Relaxed crystal structures

CrVF5 (C2/c), relaxed in r2SCAN+U:
{"group": "C2/c", "cell": {"a": 7.882, "b": 7.457, "c": 7.619, "beta": 125.09}, "sites": [["V", "4a", 0, 0, 0], ["Cr", "4b", 0, 0.5, 0], ["F", "4e", 0, 0.0714, 0.25], ["F", "8f", 0.2981, -0.0273, 0.1839], ["F", "8f", 0.0302, 0.2469, -0.043]]}

MnVF5 (C2/c), relaxed in r2SCAN+U:
{"group": "C2/c", "cell": {"a": 7.423, "b": 7.64, "c": 7.448, "beta": 119.95}, "sites": [["V", "4a", 0, 0, 0], ["Mn", "4b", 0, 0.5, 0], ["F", "4e", 0, 0.0729, 0.25], ["F", "8f", 0.3009, -0.0234, 0.1536], ["F", "8f", 0.023, 0.2428, -0.0442]]}

CsV2F6 (Imma), relaxed in r2SCAN+U:
{"group": "Imma", "cell": {"a": 7.397, "b": 7.487, "c": 10.45}, "sites": [["Cs", "4e", 0, 0.25, 0.6286], ["V", "4a", 0, 0, 0], ["V", "4c", 0.25, 0.25, 0.25], ["F", "4e", 0, 0.25, 0.9328], ["F", "4e", 0, 0.25, 0.3243], ["F", "16j", 0.1889, 0.0512, 0.1267]]}

Mn2VF6 (P42/mnm), relaxed in r2SCAN+U:
{"group": "P4_2/mnm", "cell": {"a": 4.859, "c": 9.897}, "sites": [["V", "2a", 0, 0, 0], ["Mn", "4e", 0, 0, 0.3339], ["F", "4f", 0.3031, 0.3031, 0], ["F", "8j", 0.3069, 0.3069, 0.3354]]}

Mn2VF6 (P-31m), relaxed in r2SCAN+U:
{"group": "P-31m", "cell": {"a": 5.425, "c": 4.449}, "sites": [["V", "1a", 0, 0, 0], ["Mn", "2d", "1/3", "2/3", 0.5], ["F", "6k", 0.329, 0, 0.2552]]}

LiV2F6 (P321), relaxed in r2SCAN+U:
{"group": "P321", "cell": {"a": 8.723, "c": 4.571}, "sites": [["Li", "3f", 0.694, 0, 0.5], ["V", "3e", 0.3515, 0, 0], ["V", "1a", 0, 0, 0], ["V", "2d", "1/3", "2/3", 0.5063], ["F", "6g", 0.1155, 0.8959, 0.7687], ["F", "6g", 0.4259, 0.5434, 0.742], ["F", "6g", 0.2328, 0.7827, 0.271]]}

MnFeVF6 (C2), relaxed in r2SCAN+U:
{"group": "C2", "cell": {"a": 5.38, "b": 9.179, "c": 4.494, "beta": 90}, "sites": [["Mn", "2a", 0, 0, 0], ["Fe", "2a", 0, 0.3337, 0], ["V", "2b", 0, 0.6662, 0.5], ["F", "4c", 0.163, 0.4983, 0.2454], ["F", "4c", 0.1664, 0.8305, 0.2446], ["F", "4c", 0.1702, 0.171, 0.245]]}

MnF2 (P-31m), relaxed in r2SCAN+U:
{"group": "P-31m", "cell": {"a": 5.448, "c": 4.516}, "sites": [["Mn", "1a", 0, 0, 0], ["Mn", "2d", "1/3", "2/3", 0.5], ["F", "6k", 0.3316, 0, 0.2579]]}

Mn3FeV2F12 (Cmm2), relaxed in r2SCAN+U:
{"group": "Cmm2", "cell": {"a": 6.824, "b": 6.844, "c": 9.883}, "sites": [["V", "2a", 0, 0, 0], ["Fe", "2a", 0, 0, 0.3326], ["Mn", "2a", 0, 0, 0.6634], ["V", "2b", 0, 0.5, 0.4972], ["Mn", "2b", 0, 0.5, 0.8324], ["Mn", "2b", 0, 0.5, 0.1659], ["F", "4d", 0.3038, 0, -0.0006], ["F", "4d", 0.2991, 0, 0.3341], ["F", "4d", 0.3074, 0, 0.662], ["F", "4e", 0, 0.1965, 0.4969], ["F", "4e", 0, 0.1927, 0.8342], ["F", "4e", 0, 0.1928, 0.1654]]}

Mn3FeV2F12 (P-1), relaxed in r2SCAN+U:
{"group": "P-1", "cell": {"a": 14.406, "b": 5.839, "c": 5.412, "alpha": 89.67, "beta": 89.49, "gamma": 90.1}, "sites": [["V", "2i", 0.0005, 0.1494, 0.2493], ["Fe", "2i", 0.1651, 0.657, 0.2402], ["Mn", "2i", 0.3332, 0.1623, 0.2461], ["V", "2i", 0.5002, 0.6515, 0.2496], ["Mn", "2i", 0.667, 0.1628, 0.2546], ["Mn", "2i", 0.8355, 0.6554, 0.257], ["F", "2i", 0.0895, 0.3949, 0.4045], ["F", "2i", 0.4238, 0.3892, 0.4232], ["F", "2i", 0.7583, 0.3844, 0.4291], ["F", "2i", 0.0755, 0.1122, 0.9178], ["F", "2i", 0.4101, 0.1107, 0.9157], ["F", "2i", 0.7461, 0.1183, 0.9176], ["F", "2i", 0.9124, 0.3847, 0.0841], ["F", "2i", 0.2433, 0.3904, 0.0711], ["F", "2i", 0.576, 0.3892, 0.0774], ["F", "2i", 0.2564, 0.113, 0.5782], ["F", "2i", 0.5889, 0.1123, 0.5858], ["F", "2i", 0.924, 0.1134, 0.5796]]}
